Relaxed surfaces of ZnTeMgSb2Sn (P3m1)

Miller indices refer to the conventional cell with roughly a = 4.5 Å, c = 11.1 Å. A slab's termination, or an adsorbate's site, needn't be the most stable one. Unless it was free, the lattice is the bulk crystal's, which may come from another functional.

A (0001) slab (1 Mg, 2 Sb, 1 Sn, 1 Te and 1 Zn atoms), relaxed in r2SCAN+rVV10 with the first 2 atoms held:
6
Lattice="4.4802 0 0 -2.2401 3.88 0 0 0 22.5752" pbc="T T F"
Sb 0 2.587 10.945
Sn 2.24 1.293 12.191
Te 0 0 7.347
Mg 0 2.587 7.961
Sb 2.24 1.293 15.025
Zn 0 0 15.061

A (0001) slab (1 Mg, 2 Sb, 1 Sn, 1 Te and 1 Zn atoms), relaxed in r2SCAN+rVV10 with the first 2 atoms held:
6
Lattice="4.4802 0 0 -2.2401 3.88 0 0 0 22.469" pbc="T T F"
Sb 2.24 1.293 11.169
Zn 0 0 11.63
Sb 0 2.587 7.087
Sn 2.24 1.293 8.349
Mg 0 2.587 13.663
Te 0 0 14.567

A (01-13) slab (5 Mg, 10 Sb, 5 Sn, 5 Te and 5 Zn atoms), relaxed in r2SCAN+rVV10 with the first 11 atoms held:
30
Lattice="4.4802 0 0 -2.2401 16.0414 0 0 0 27.0185" pbc="T T F"
Mg 2.24 3.473 11.276
Sb 0 8.276 11.849
Sn 2.24 10.072 11.835
Sb 0 14.789 12.5
Zn 0 0.003 13.055
Te 2.24 4.733 13.706
Mg 0 6.288 13.945
Sb 2.24 11.092 14.519
Sn 0 12.887 14.505
Sb 0 1.563 15.169
Zn 2.24 2.818 15.725
Sb 0 9.056 7.332
Te 0 14.967 8.019
Zn 2.24 10.038 8.161
Mg 0 0.104 8.97
Sb 2.24 5.293 9.025
Sn 0 7.008 9.253
Sb 2.24 12.035 9.872
Zn 0 13.422 10.194
Te 0 1.868 11.054
Te 0 7.539 16.447
Mg 2.24 9.149 16.761
Sb 0 14.026 17.114
Sn 2.24 15.815 17.271
Zn 0 5.276 17.808
Sb 2.24 4.043 18.047
Mg 0 11.752 18.747
Te 2.24 10.338 19.257
Sb 0 0.35 20.028
Sn 2.24 2.175 20.169

A (10-11) slab (8 Mg, 16 Sb, 8 Sn, 8 Te and 8 Zn atoms), relaxed in r2SCAN+rVV10 with the first 20 atoms held:
48
Lattice="8.9604 0 0 2.2401 11.7001 0 0 0 28.6994" pbc="T T F"
Te 2.24 1.343 11.743
Te 6.72 1.343 11.743
Sn 4.48 6.518 12.191
Sn 8.96 6.518 12.191
Sb 4.48 9.125 13.108
Sb 8.96 9.125 13.108
Mg 4.48 1.759 13.261
Mg 8.96 1.759 13.261
Sb 4.48 4.485 14.219
Sb 8.96 4.485 14.219
Zn 2.24 9.131 14.481
Zn 6.72 9.131 14.481
Te 4.48 0.056 15.404
Te 8.96 0.056 15.404
Sn 2.24 5.231 15.852
Sn 6.72 5.231 15.852
Sb 2.24 7.838 16.768
Sb 6.72 7.838 16.768
Mg 2.24 0.472 16.921
Mg 6.72 0.472 16.921
Te 4.485 2.942 7.931
Te 8.946 2.925 7.916
Sn 7.377 7.561 8.24
Sn 1.559 7.576 8.264
Zn 4.565 0.521 8.449
Zn 8.851 0.509 8.473
Mg 2.229 3.151 9.598
Mg 6.722 3.18 9.612
Sb 2.23 9.988 9.615
Sb 6.715 9.998 9.578
Sb 2.224 5.867 10.532
Sb 6.735 5.872 10.546
Zn 4.485 10.432 10.874
Zn 8.935 10.489 10.887
Sb 6.72 3.159 17.706
Sb 2.241 3.292 18.031
Zn 8.951 7.749 18.153
Zn 4.487 7.892 18.19
Te 8.957 10.376 19.04
Te 4.476 10.591 19.232
Sn 4.691 3.945 19.521
Sn 8.748 3.915 19.533
Mg 4.606 0.01 20.172
Mg 8.827 -0.001 20.178
Sb 8.184 6.54 20.375
Sb 5.281 6.574 20.356
Sb 5.264 2.235 21.711
Sb 8.171 2.215 21.725

A (10-10) slab (8 Mg, 16 Sb, 8 Sn, 8 Te and 8 Zn atoms), relaxed in r2SCAN+rVV10 with the first 16 atoms held:
48
Lattice="8.9604 0 0 0 11.0381 0 0 0 28.5466" pbc="T T F"
Mg 0 3.683 12.333
Mg 4.48 3.683 12.333
Sb 0 6.572 12.333
Sb 4.48 6.572 12.333
Sn 2.24 7.818 13.627
Sn 6.72 7.818 13.627
Sb 2.24 10.581 13.627
Sb 6.72 10.581 13.627
Zn 0 0.004 14.92
Zn 4.48 0.004 14.92
Te 0 2.787 14.92
Te 4.48 2.787 14.92
Mg 2.24 3.683 16.213
Mg 6.72 3.683 16.213
Sb 2.24 6.572 16.213
Sb 6.72 6.572 16.213
Te 4.466 3.036 6.821
Te 8.945 3.001 6.837
Zn 4.46 0.914 8.061
Zn 8.918 0.91 8.129
Sb 2.222 6.776 8.112
Sb 6.712 6.776 8.106
Mg 2.223 3.934 8.298
Mg 6.707 3.936 8.295
Sn 4.469 7.571 9.594
Sn 8.945 7.583 9.604
Sb 4.434 10.362 9.99
Sb 8.917 10.363 10.066
Te 2.239 2.854 10.943
Te 6.716 2.857 10.943
Zn 2.216 0.146 11.079
Zn 6.647 0.15 11.063
Sn 0.022 7.764 17.54
Sb 8.867 10.531 17.501
Sn 4.491 7.685 17.577
Sb 4.567 10.466 17.602
Zn 2.148 0.233 18.457
Te 6.873 2.709 18.849
Te 2.211 2.886 18.883
Zn 6.79 10.867 19.062
Mg 4.606 3.926 19.596
Mg 8.939 4.312 19.6
Sb 4.686 6.592 20.169
Sb 0.109 6.985 20.244
Sb 3.449 10.363 20.588
Sb 6.119 10.501 21.546
Sn 2.556 7.842 21.613
Sn 6.739 7.666 21.901
